Relaxed structures: I-42m Cu2ZnSiTe4(110) on P3221 SiO2(01-11)

2 cells of Cu2ZnSiTe4(110) on 3 of SiO2(01-11), with [1-11] along [1-213]; the film is strained by +0.7% and −0.4% in the plane and −0.2% along its normal. The learned potential PET-MAD placed the film on the substrate, for up to three pairs of terminations. DFT then relaxed up to 6 Å on each side of the interface, with the rest of the substrate held and the rest of the film rigid, and the same atoms of each slab alone.

The interface (24 Cu, 108 O, 66 Si, 48 Te and 12 Zn atoms), relaxed in r2SCAN+rVV10:
258
Lattice="-2.437 6.8404 0 -12.185 -6.8404 0 0 0 60.48" pbc="T T F"
O -13.514 -1.362 7.558
O -8.64 -1.362 7.558
O -3.766 -1.362 7.558
O -10.377 -3.368 8.357
O -7.94 3.472 8.357
O -3.065 3.472 8.357
Si -9.454 -2.025 8.673
Si -4.58 -2.025 8.673
Si -2.143 4.815 8.673
O -12.298 -5.225 8.823
O -9.861 1.616 8.823
O -4.987 1.616 8.823
Si -10.875 -4.575 9.243
Si -8.438 2.265 9.243
Si -3.564 2.265 9.243
O -12.319 0.99 9.371
O -7.445 0.99 9.371
O -2.571 0.99 9.371
O -10.539 -0.976 9.462
O -5.665 -0.976 9.462
Si -10.815 0.562 9.528
Si -5.941 0.562 9.528
Si -1.067 0.562 9.528
O -3.228 5.864 9.462
O -13.479 -2.534 10.03
O -8.605 -2.534 10.03
O -6.168 4.306 10.03
O -11.085 -4.132 10.804
O -8.648 2.708 10.804
O -3.774 2.708 10.804
O -10.47 0.84 11.474
O -5.596 0.84 11.474
O -0.722 0.84 11.474
Si -13.465 -2.137 11.562
Si -8.591 -2.137 11.562
Si -6.154 4.703 11.562
O -12.473 -0.868 11.845
O -7.599 -0.867 11.845
O -2.725 -0.868 11.845
Si -12.012 -4.604 11.996
Si -9.575 2.236 11.996
Si -4.701 2.236 11.996
O -10.006 -1.704 12.197
O -5.132 -1.704 12.197
O -2.695 5.136 12.197
O -13.042 -3.454 12.425
O -8.168 -3.454 12.425
Si -11.025 -0.511 12.416
Si -6.151 -0.511 12.416
Si -1.277 -0.511 12.416
O -5.731 3.386 12.425
O -11.078 -4.918 13.251
O -8.641 1.922 13.251
O -3.767 1.922 13.251
O -11.078 -0.194 13.992
O -6.204 -0.194 13.992
O -1.33 -0.194 13.992
Si -11.053 -4.657 14.847
Si -8.616 2.183 14.847
Si -3.742 2.183 14.847
O -12.947 -1.725 14.995
O -8.073 -1.725 14.995
O -3.199 -1.725 14.995
O -10.093 -3.396 15.167
O -7.656 3.445 15.167
O -2.782 3.444 15.167
Si -12.012 -0.438 15.282
Si -7.138 -0.438 15.282
Si -2.264 -0.438 15.282
O -12.53 -4.321 15.397
O -10.093 2.519 15.397
O -5.219 2.519 15.397
O -12.947 0.849 15.569
O -8.073 0.849 15.569
O -3.199 0.849 15.569
Si -13.49 -3.06 15.718
Si -8.616 -3.06 15.718
Si -6.179 3.78 15.718
O -11.078 -0.683 16.573
O -6.204 -0.683 16.573
O -1.33 -0.683 16.573
O -13.515 -2.799 17.313
O -8.641 -2.799 17.313
O -6.204 4.042 17.313
Si -11.053 -0.421 18.168
Si -6.179 -0.421 18.168
Si -1.305 -0.421 18.168
O -10.51 -4.33 18.317
O -8.073 2.51 18.317
O -3.199 2.51 18.317
O -10.093 0.84 18.489
O -5.219 0.84 18.489
O -0.345 0.84 18.489
Si -9.575 -3.043 18.604
Si -7.138 3.797 18.604
Si -2.264 3.797 18.604
O -12.53 -0.085 18.719
O -7.656 -0.085 18.719
O -2.782 -0.085 18.719
O -10.51 -1.756 18.891
O -5.636 -1.756 18.891
O -3.199 5.085 18.891
Si -11.053 -5.665 19.039
Si -8.616 1.176 19.039
Si -3.742 1.176 19.039
O -8.641 -3.287 19.894
O -6.204 3.553 19.894
O -1.33 3.553 19.894
O -11.078 -5.403 20.635
O -8.641 1.437 20.635
O -3.767 1.437 20.635
Si -13.481 -3.094 21.506
Si -8.597 -3.071 21.506
Si -6.12 3.935 21.462
O -10.613 -0.166 21.582
O -0.545 -0.148 21.669
O -5.081 5.114 21.705
O -7.583 -1.853 21.847
O -12.531 -1.848 21.848
O -5.71 -0.024 21.791
Si -9.633 1.078 21.861
Si -4.636 1.153 21.948
Si -11.898 -5.638 21.996
O -10.055 -2.706 22.078
O -5.107 -2.576 22.094
O -2.782 4.064 22.062
O -12.96 -4.438 22.213
O -8.05 -4.43 22.184
Si -11.071 -1.483 22.431
O -5.599 2.559 22.422
Si -3.62 5.412 22.382
Si -6.191 -1.421 22.516
O -8.623 0.615 23.029
O -3.558 0.897 23.077
O -10.898 -5.704 23.256
O -3.701 5.739 23.94
O -11.123 -1.241 24.008
O -6.196 -1.238 24.102
Si -6.031 2.75 24.254
Si -8.553 1.153 24.543
O -7.568 2.458 24.461
O -5.671 4.249 24.515
Si -3.59 1.181 24.68
Si -10.882 -5.515 24.888
O -5.146 1.615 24.932
O -10.015 1.674 24.902
O -2.682 2.472 24.938
Si -4.674 5.384 25.209
O -12.399 -5.162 25.307
O -13.002 -2.588 25.289
O -9.921 -4.295 25.384
O -3.215 -0.156 25.436
O -7.92 -2.58 25.506
Si -11.91 -1.366 25.463
O -7.989 0.033 25.518
Si -6.97 -1.253 25.574
O -12.844 -0.031 25.57
Si -1.304 2.803 25.734
Si -8.375 -4.086 25.828
O -3.944 4.944 26.506
O -10.957 -1.586 26.676
O -6.01 -1.134 26.817
Cu -1.501 -0.483 27.799
Cu -9.942 -0.604 27.891
Te -9.616 1.912 27.91
Te -1.587 1.986 28.103
Zn -6.201 -0.326 28.516
Te -5.805 2.169 29.355
Te -10.685 -4.666 29.566
Te -8.379 -1.392 29.66
Si -3.378 2.801 29.76
Si -8.299 -3.945 29.941
Te -3.404 5.342 29.96
Zn -13.278 -0.301 30.289
Cu -6.846 2.796 31.694
Cu -11.88 -4.135 31.767
Te -4.685 -1.468 31.781
Cu -9.399 -0.56 31.837
Te -2.112 1.878 31.777
Te -9.305 1.965 31.803
Te -11.752 -1.553 31.941
Cu -2.323 -0.639 31.952
Te -10.734 -4.939 33.914
Zn -8.229 -4.059 33.911
Te -8.218 -1.408 33.913
Si -13.099 -0.642 33.916
Si -5.788 -0.642 33.916
Te -5.86 1.902 33.914
Zn -3.355 2.782 33.911
Te -3.344 5.432 33.913
Te -11.842 -1.519 35.95
Te -4.532 -1.519 35.95
Cu -11.888 -4.067 36.015
Cu -9.447 -0.645 36.015
Cu -2.136 -0.645 36.015
Cu -7.014 2.773 36.015
Te -9.41 1.903 36.081
Te -2.099 1.903 36.081
Te -10.655 -4.828 38.115
Si -8.225 -4.062 38.118
Te -8.297 -1.519 38.116
Zn -13.103 -0.638 38.113
Zn -5.792 -0.638 38.113
Te -5.781 2.012 38.115
Si -3.351 2.778 38.118
Te -3.423 5.322 38.116
Cu -11.884 -4.065 40.217
Cu -9.451 -0.647 40.217
Cu -2.14 -0.647 40.217
Te -9.405 1.901 40.152
Te -2.095 1.901 40.152
Cu -7.01 2.775 40.217
Te -11.847 -1.518 40.283
Te -4.536 -1.517 40.283
Te -10.734 -4.939 42.318
Zn -8.229 -4.059 42.315
Te -8.218 -1.408 42.317
Si -13.099 -0.642 42.32
Si -5.788 -0.642 42.32
Te -5.86 1.902 42.318
Zn -3.355 2.782 42.315
Te -3.344 5.432 42.317
Cu -11.888 -4.067 44.419
Te -11.842 -1.519 44.354
Te -4.532 -1.519 44.354
Cu -9.447 -0.645 44.419
Cu -2.136 -0.645 44.419
Cu -7.014 2.773 44.419
Te -9.41 1.903 44.485
Te -2.099 1.903 44.485
Te -10.655 -4.828 46.519
Si -8.225 -4.062 46.522
Te -8.297 -1.519 46.52
Zn -13.103 -0.638 46.517
Zn -5.792 -0.638 46.517
Te -5.781 2.012 46.519
Si -3.351 2.778 46.522
Te -3.423 5.322 46.52
Te -9.374 1.86 48.514
Te -2.063 1.86 48.514
Cu -11.904 -3.985 48.581
Cu -7.03 2.856 48.581
Te -11.847 -1.455 48.694
Te -4.536 -1.455 48.694
Cu -9.36 -0.776 48.759
Cu -2.049 -0.776 48.759
Zn -8.461 -3.664 50.151
Zn -3.587 3.176 50.151
Te -10.695 -4.954 50.615
Te -5.821 1.886 50.615
Si -13.089 -0.708 50.825
Si -5.778 -0.708 50.825
Te -8.268 -1.26 51.026
Te -3.394 5.58 51.026
Cu -11.603 -3.323 52.16
Cu -6.729 3.518 52.16
Te -11.919 -1.081 52.952
Te -4.608 -1.081 52.952

The strained slab of I-42m Cu2ZnSiTe4(110) alone (24 Cu, 12 Si, 48 Te and 12 Zn atoms), relaxed in r2SCAN+rVV10:
96
Lattice="-2.437 6.8404 0 -12.185 -6.8404 0 0 0 40.32" pbc="T T F"
Te -9.498 2.346 7.428
Te -2.187 2.346 7.428
Cu -9.168 0.101 8.193
Cu -1.857 0.101 8.194
Te -10.7 -4.678 9.381
Te -5.826 2.163 9.381
Si -8.205 -4.101 9.563
Si -3.331 2.739 9.563
Te -8.277 -1.506 9.754
Te -3.403 5.335 9.754
Zn -13.343 -0.245 10.227
Zn -6.032 -0.245 10.227
Cu -11.81 -4.166 11.63
Cu -6.936 2.675 11.63
Te -9.412 1.973 11.683
Te -2.101 1.973 11.683
Cu -9.474 -0.553 11.791
Cu -2.163 -0.553 11.791
Te -11.816 -1.544 11.87
Te -4.505 -1.544 11.87
Te -10.747 -4.911 13.859
Zn -8.242 -4.031 13.856
Te -8.232 -1.381 13.858
Si -13.112 -0.615 13.861
Si -5.801 -0.615 13.861
Te -5.873 1.929 13.859
Zn -3.368 2.809 13.856
Te -3.358 5.459 13.858
Te -11.856 -1.492 15.895
Te -4.545 -1.492 15.895
Cu -11.901 -4.04 15.96
Cu -9.46 -0.618 15.96
Cu -2.149 -0.618 15.96
Te -9.423 1.93 16.026
Te -2.112 1.93 16.026
Cu -7.027 2.801 15.96
Te -10.669 -4.801 18.06
Si -8.238 -4.035 18.063
Te -8.31 -1.491 18.061
Zn -13.116 -0.611 18.058
Zn -5.805 -0.611 18.058
Te -5.795 2.039 18.06
Si -3.364 2.805 18.063
Te -3.436 5.349 18.061
Te -9.419 1.928 20.097
Te -2.108 1.928 20.097
Cu -11.897 -4.038 20.162
Te -11.86 -1.49 20.228
Te -4.549 -1.49 20.228
Cu -9.464 -0.62 20.162
Cu -2.153 -0.62 20.162
Cu -7.023 2.802 20.162
Te -10.747 -4.911 22.263
Zn -8.242 -4.031 22.26
Te -8.232 -1.381 22.262
Si -13.112 -0.615 22.265
Si -5.801 -0.615 22.265
Te -5.873 1.929 22.263
Zn -3.368 2.809 22.26
Te -3.358 5.459 22.262
Te -11.856 -1.492 24.299
Te -4.545 -1.492 24.299
Cu -11.901 -4.04 24.364
Cu -9.46 -0.618 24.364
Cu -2.149 -0.618 24.364
Te -9.423 1.93 24.43
Te -2.112 1.93 24.43
Cu -7.027 2.801 24.364
Te -10.669 -4.801 26.465
Si -8.238 -4.035 26.467
Te -8.31 -1.491 26.465
Zn -13.116 -0.611 26.462
Zn -5.805 -0.611 26.462
Te -5.795 2.039 26.465
Si -3.364 2.805 26.467
Te -3.436 5.349 26.465
Cu -11.917 -3.957 28.527
Te -9.387 1.887 28.459
Te -2.076 1.887 28.459
Cu -7.043 2.883 28.527
Te -11.86 -1.428 28.639
Te -4.549 -1.428 28.639
Cu -9.373 -0.749 28.704
Cu -2.062 -0.749 28.704
Zn -8.474 -3.637 30.096
Zn -3.6 3.203 30.096
Te -10.708 -4.927 30.56
Te -5.834 1.914 30.56
Si -13.102 -0.681 30.77
Si -5.791 -0.681 30.77
Te -8.281 -1.233 30.971
Te -3.407 5.608 30.971
Cu -11.616 -3.296 32.105
Cu -6.742 3.545 32.105
Te -11.932 -1.054 32.897
Te -4.621 -1.054 32.897
